Relaxed surfaces of BeAl2S4 (I-4)

Miller indices refer to the conventional cell with roughly a = 5.1 Å, c = 10.2 Å. A slab's termination, or an adsorbate's site, needn't be the most stable one. Unless it was free, the lattice is the bulk crystal's, which may come from another functional.

A (101) slab (6 Al, 3 Be and 12 S atoms), relaxed in r2SCAN with the first 7 atoms held:
21
Lattice="5.0966 0 0 -2.5483 5.7516 0 0 0 26.545" pbc="T T F"
S 1.353 5.179 11.529
Be 2.548 3.494 12.08
S 1.307 1.828 12.591
Al 2.548 0.053 13.223
S -1.353 4.08 13.754
Al 0 2.365 14.365
S 3.789 0.629 15.016
S 3.984 1.713 6.977
Be 4.812 0.244 7.974
S 1.322 4.139 8.013
Al 2.62 2.324 8.534
S 1.267 0.621 9.264
Al -0.017 4.58 9.767
S 3.751 2.9 10.474
S 1.338 2.882 16.144
Be 2.562 1.252 16.596
S -1.114 5.251 17.172
Al 0.058 3.416 17.904
S 3.7 1.754 18.403
Al 2.232 5.579 18.439
S 1.315 4.034 19.628

A (100) slab (8 Al, 4 Be and 16 S atoms), relaxed in r2SCAN:
28
Lattice="5.0966 0 0 0 10.3126 0 0 0 24.27" pbc="T T F"
S 3.85 9.083 6.901
S 1.377 6.321 7.019
Al 0.022 7.655 8.047
Be 2.239 5.547 8.584
Al 2.901 9.886 8.636
S 1.284 3.895 9.489
S 3.796 6.459 9.544
S 3.929 1.305 9.611
S 1.128 9.054 9.623
Be 0.041 0.043 10.884
Al 2.533 2.597 10.861
Al 5.064 5.156 10.853
S 3.873 9.064 12.049
S 1.214 1.276 12.119
S 3.772 3.908 12.221
S 1.334 6.433 12.151
Al 2.58 0 13.417
Be 2.507 5.2 13.386
Al 0.015 7.754 13.409
S 1.421 3.898 14.647
S 3.849 1.303 14.726
S 3.716 6.462 14.659
S 1.264 9.051 14.781
Al 4.744 4.729 15.634
Be 0.309 0.391 15.686
Al 2.526 2.499 16.223
S 1.171 1.165 17.251
S 3.795 3.927 17.369

A (103) slab (16 Al, 8 Be and 32 S atoms), relaxed in r2SCAN with the first 18 atoms held:
56
Lattice="9.5669 0 0 2.7151 9.8249 0 0 0 25.3196" pbc="T T F"
S 3.415 2.941 10.879
S 4.772 7.853 10.879
S 6.858 2.105 11.653
S 8.215 7.017 11.653
Al 8.273 0.357 11.947
Al 9.631 5.27 11.947
S 0.794 1.184 12.267
S 2.152 6.096 12.267
Al 3.49 4.323 12.66
Al 4.847 9.236 12.66
S 4.25 0.113 12.99
S 5.608 5.025 12.99
Be 6.916 3.376 13.372
Be 8.273 8.289 13.372
S 8.909 4.066 13.729
S 10.267 8.979 13.729
S 2.785 3.23 14.503
S 4.143 8.143 14.503
S 4.294 3.264 7.311
S 5.577 7.426 7.416
S 7.435 1.847 7.962
S 9.1 6.845 7.971
Be 5.494 1.726 8.162
Al 4.753 5.393 8.17
Be 7.234 6.459 8.227
S 1.542 1.297 8.708
Al 2.645 3.465 8.832
S 2.662 5.786 8.768
Al 5.444 9.138 9.042
S 4.827 0.09 9.325
S 6.47 5.089 9.555
Al 7.602 3.118 9.689
Al 8.998 8.141 9.697
S 9.732 3.83 10.18
S 11.106 8.829 10.153
Be 2.755 7.106 10.491
Be 1.436 2.145 10.611
Al 4.206 1.489 14.783
Al 5.537 6.275 14.813
S 7.577 7.272 15.131
S 6.251 2.342 15.171
Al 7.55 0.556 15.51
Al 8.826 5.442 15.547
Be 3.148 4.769 15.803
S 9.618 1.583 15.906
S 11.05 5.927 16.07
Be 5.072 8.677 16.222
S 4.793 5.355 16.642
S 3.497 0.444 16.709
Al 11.511 7.89 16.956
S 9.853 9.21 17.346
S 8.012 4.702 17.482
Al 1.417 0.82 17.596
Al 9.279 3.013 17.617
S 3.901 8.401 17.917
S 1.1 2.345 19.13

A (121) slab (10 Al, 5 Be and 20 S atoms), relaxed in r2SCAN with the first 14 atoms held:
35
Lattice="6.2909 0 0 -0.0973 9.5664 0 0 0 25.7019" pbc="T T F"
S 1.044 5.44 10.787
Al 5.21 4.773 11.143
S 6.155 8.812 11.411
Be 4.129 8.188 11.699
S 5.234 2.714 12.065
S 4.181 6.219 12.535
Al 2.065 5.452 12.812
S 3.109 9.534 13.012
Al 0.984 8.867 13.369
S 2.026 3.339 13.637
Be 0 2.715 13.925
S 1.008 6.808 14.291
S 0.052 0.747 14.76
Al 4.129 9.545 15.038
S 1.969 0.258 6.897
S 5.771 7.412 7.252
Be 0.079 9.305 7.59
S 5.271 1.255 8.501
Al 4.252 6.933 8.632
Al 3.092 0.594 8.698
S 4.075 4.708 9.147
Be 2.267 4.043 9.926
S 3.009 8.197 9.921
S 2.069 2.07 10.174
Al 6.221 1.349 10.549
S 5.23 4.016 15.153
Al 3.121 3.239 15.627
S 4.018 7.454 15.934
Be 2.002 6.863 16.265
S 3.219 1.273 16.533
Al 0 4.388 17.038
S 2.152 4.764 17.021
Al 5.474 7.144 17.57
S 1.062 8.122 17.556
S 5.161 5.252 18.655
